Relaxed point defects in Hf3Mg24Li4Zn8O40 (P1)

Each is one defect in a periodic cell, named by the atoms that it adds and removes. Nearby atoms may have rearranged, and its site needn't be the most stable one. Unless it was free, the lattice is the bulk crystal's, which may come from another functional.

One O vacancy (Hf3Li4Mg24O39Zn8, charge +2), loosely relaxed in r2SCAN:
78
Lattice="9.0392 -0.0001 0.0001 -0.5467 9.0408 0.0005 1.95 1.0794 9.3124" pbc="T T T"
Hf 2.619 1.693 0.125
O 5.474 5.367 0.116
O 8.033 7.024 0.361
Mg 5.076 3.389 0.484
Li 7.442 5.087 0.633
O 4.487 1.243 0.747
O 1.515 8.694 0.651
Mg 0.951 6.516 0.932
O 7.015 2.826 1.079
Mg 3.543 8.161 1.175
O 0.563 4.51 1.281
Mg 6.431 0.82 1.469
O 2.954 6.237 1.583
Hf 8.924 2.664 1.685
O 5.473 7.858 1.755
O 8.587 0.572 2.049
Mg 2.567 4.243 1.995
O 1.902 2.063 2.124
Mg 5.01 5.799 2.136
Zn 7.403 7.315 2.376
O 4.5 3.811 2.479
Hf 0.971 9.1 2.707
O 6.997 5.381 2.812
O 0.487 7.126 2.934
Li 4.106 1.81 3.035
Mg 6.392 3.4 3.149
O 2.882 8.687 3.207
O 6.058 1.315 3.452
Zn 8.976 5.047 3.461
O 8.453 2.94 3.612
Mg 2.527 6.622 3.643
O 1.958 4.671 3.925
Zn 4.998 8.338 3.854
Mg 7.942 0.927 4.147
O 4.487 6.269 4.148
O 7.027 7.93 4.426
Li 1.549 2.69 4.452
Mg 3.966 4.179 4.57
O 0.428 9.513 4.594
Mg 6.456 5.863 4.802
O 3.512 2.171 4.941
O 5.982 3.821 5.095
Mg 8.947 7.506 5.112
Mg 2.508 9.213 5.296
O 8.48 5.518 5.404
Mg 5.471 1.824 5.455
O 1.918 7.174 5.584
Zn 7.934 3.478 5.8
O 4.461 8.81 5.855
Mg 1.439 5.083 5.951
O 7.465 1.383 6.087
Zn 3.99 6.679 6.18
O 9.978 3.041 6.374
O 3.398 4.682 6.547
Mg 6.448 8.378 6.463
Zn 9.503 1.037 6.669
Mg 2.934 2.661 6.805
O 5.996 6.395 6.78
Li 5.533 4.408 7.007
O 8.467 8.011 7.062
O 1.968 9.645 7.27
Mg 7.955 5.928 7.448
O 4.932 2.182 7.563
Mg 1.409 7.575 7.62
O 7.49 3.911 7.833
Mg 3.96 9.162 7.82
O 9.99 5.553 7.947
Mg 7.054 1.874 8.046
Mg 9.436 3.559 8.279
O 3.416 7.234 8.275
Mg 2.932 5.256 8.456
O 5.939 8.91 8.47
O 8.957 1.499 8.768
Zn 5.484 6.811 8.782
O 2.478 3.164 8.982
Mg 7.951 8.439 9.05
Zn 10.335 10.025 9.184
O 4.918 4.735 9.283

One O vacancy (Hf3Li4Mg24O39Zn8), loosely relaxed in r2SCAN:
78
Lattice="9.0392 -0.0001 0.0001 -0.5467 9.0408 0.0005 1.95 1.0794 9.3124" pbc="T T T"
O 5.496 5.346 0.12
Hf 2.472 1.607 0.155
O 8.059 7.048 0.355
Mg 5.022 3.329 0.48
O 1.766 8.484 0.637
Li 7.484 5.058 0.655
O 4.466 1.237 0.751
Mg 0.99 6.496 0.932
O 7.015 2.786 1.064
Mg 3.588 8.137 1.192
O 0.548 4.473 1.303
Mg 6.408 0.82 1.52
Hf 8.954 2.494 1.591
O 3 6.167 1.585
O 5.477 7.843 1.757
Mg 2.561 4.188 1.994
Mg 5.024 5.774 2.134
O 1.978 2.131 2.24
O 8.362 0.505 2.352
Zn 7.404 7.358 2.396
O 4.525 3.804 2.493
Hf 0.889 9.101 2.556
O 6.981 5.403 2.809
O 0.473 7.107 2.909
Li 4.041 1.794 3.026
Mg 6.426 3.384 3.141
O 2.852 8.685 3.2
Zn 8.977 4.974 3.386
O 5.988 1.326 3.508
O 8.454 2.936 3.574
Mg 2.511 6.647 3.616
O 1.974 4.693 3.921
Zn 4.982 8.354 3.878
O 4.489 6.286 4.137
Mg 7.93 0.944 4.213
Li 1.532 2.651 4.387
O 6.99 7.909 4.509
Mg 3.966 4.189 4.55
O 0.435 9.512 4.566
Mg 6.465 5.87 4.805
O 3.503 2.194 4.964
O 5.987 3.83 5.099
Mg 8.954 7.53 5.075
Mg 2.456 9.234 5.241
O 8.479 5.527 5.376
Mg 5.445 1.834 5.475
O 1.911 7.19 5.572
Zn 7.94 3.49 5.785
Mg 1.435 5.117 5.914
O 4.44 8.808 5.877
O 7.447 1.4 6.124
Zn 3.99 6.702 6.158
O 9.958 3.066 6.341
O 3.411 4.736 6.486
Mg 6.459 8.374 6.485
Zn 9.526 1.049 6.703
Mg 2.914 2.71 6.808
O 6.002 6.385 6.8
Li 5.521 4.407 7.054
O 8.476 8.022 7.055
O 1.957 9.664 7.276
Mg 7.965 5.942 7.447
O 4.902 2.164 7.573
Mg 1.407 7.62 7.619
O 7.499 3.919 7.822
Mg 3.975 9.151 7.85
O 9.968 5.617 7.902
Mg 7.036 1.89 8.092
Mg 9.453 3.6 8.261
O 3.425 7.231 8.261
Mg 2.941 5.301 8.423
O 6.004 8.886 8.453
O 8.985 1.504 8.776
O 2.469 3.449 8.773
Zn 5.504 6.788 8.804
Mg 7.997 8.452 9.054
Zn 10.976 1.081 9.303
O 4.919 4.686 9.289

One O vacancy (Hf3Li4Mg24O39Zn8, charge +1, atomic moments summing to 0.5 μB), loosely relaxed in r2SCAN:
78
Lattice="9.0392 -0.0001 0.0001 -0.5467 9.0408 0.0005 1.95 1.0794 9.3124" pbc="T T T"
Hf 2.518 1.631 0.139
O 5.494 5.337 0.164
O 8.029 6.959 0.333
Mg 5.039 3.319 0.511
O 1.827 8.417 0.636
O 4.485 1.251 0.743
Li 7.481 5.087 0.715
O 0.756 0.865 0.851
Mg 1.002 6.513 0.926
O 7.017 2.798 1.07
Mg 3.603 8.127 1.208
O 0.528 4.499 1.314
Mg 6.428 0.813 1.538
Hf 8.943 2.555 1.604
O 3.004 6.14 1.599
O 5.471 7.833 1.765
Mg 2.57 4.178 2.009
Mg 5.014 5.78 2.148
O 2.022 2.179 2.3
O 8.301 0.443 2.432
Zn 7.4 7.408 2.423
O 4.54 3.815 2.519
Hf 0.907 9.097 2.585
O 7.009 5.426 2.856
O 0.479 7.117 2.937
Li 4.025 1.816 3.039
Mg 6.424 3.384 3.154
O 2.854 8.684 3.23
Zn 8.979 4.988 3.392
O 5.968 1.332 3.53
O 8.437 2.944 3.568
Mg 2.504 6.645 3.614
O 1.947 4.701 3.932
Zn 4.959 8.377 3.873
O 4.471 6.294 4.136
Mg 7.898 0.953 4.218
Li 1.561 2.65 4.353
Mg 3.979 4.181 4.545
O 7.005 7.858 4.558
O 0.447 9.538 4.587
Mg 6.358 5.892 4.785
O 3.519 2.209 4.985
O 6.026 3.847 5.109
Mg 8.971 7.629 5.062
Mg 2.479 9.245 5.247
Mg 5.444 1.829 5.493
O 1.865 7.157 5.554
Zn 7.939 3.477 5.784
Mg 1.541 5.083 5.913
O 4.442 8.787 5.889
O 7.448 1.398 6.119
Zn 4.003 6.721 6.162
O 9.937 3.084 6.292
O 3.466 4.756 6.459
Mg 6.462 8.351 6.494
Zn 9.497 1.068 6.611
Mg 2.927 2.726 6.819
O 6.046 6.356 6.8
O 8.472 7.993 7.044
Li 5.538 4.416 7.05
O 1.954 9.637 7.22
O 4.925 2.16 7.576
Mg 7.926 5.948 7.575
Mg 1.397 7.556 7.565
O 7.513 3.924 7.812
O 9.927 5.607 7.801
Mg 3.994 9.141 7.881
Mg 7.043 1.877 8.089
Mg 9.476 3.61 8.234
O 3.418 7.221 8.239
Mg 2.97 5.316 8.402
O 6.014 8.853 8.448
O 8.939 1.496 8.747
O 2.453 3.528 8.673
Zn 5.485 6.783 8.84
Zn 10.225 9.879 9.03
Mg 7.944 8.413 9.063
O 4.943 4.698 9.289
